Relaxed crystal structures

Mn4Zn3Ga (Im-3m), relaxed in r2SCAN:
{"group": "Im-3m", "cell": {"a": 6.123}, "sites": [["Mn", "8c", 0.25, 0.25, 0.25], ["Zn", "6b", 0, 0.5, 0.5], ["Ga", "2a", 0, 0, 0]]}

Mn3Zn2Ga (P-3m1), relaxed in r2SCAN:
{"group": "P-3m1", "cell": {"a": 4.299, "c": 5.308}, "sites": [["Ga", "1a", 0, 0, 0], ["Zn", "2d", "1/3", "2/3", 0.3335], ["Mn", "1b", 0, 0, 0.5], ["Mn", "2d", "1/3", "2/3", 0.8306]]}

LiMn2Ga (Fm-3m), relaxed in r2SCAN:
{"group": "Fm-3m", "cell": {"a": 6.12}, "sites": [["Mn", "8c", 0.25, 0.25, 0.25], ["Li", "4b", 0.5, 0.5, 0.5], ["Ga", "4a", 0, 0, 0]]}

MgMn2Ga (I4/mmm), relaxed in r2SCAN:
{"group": "I4/mmm", "cell": {"a": 4.203, "c": 7.12}, "sites": [["Mg", "2a", 0, 0, 0], ["Mn", "4d", 0, 0.5, 0.25], ["Ga", "2b", 0, 0, 0.5]]}

Mn2AuGa (Fm-3m), relaxed in r2SCAN:
{"group": "Fm-3m", "cell": {"a": 6.305}, "sites": [["Mn", "8c", 0.25, 0.25, 0.25], ["Au", "4b", 0.5, 0.5, 0.5], ["Ga", "4a", 0, 0, 0]]}
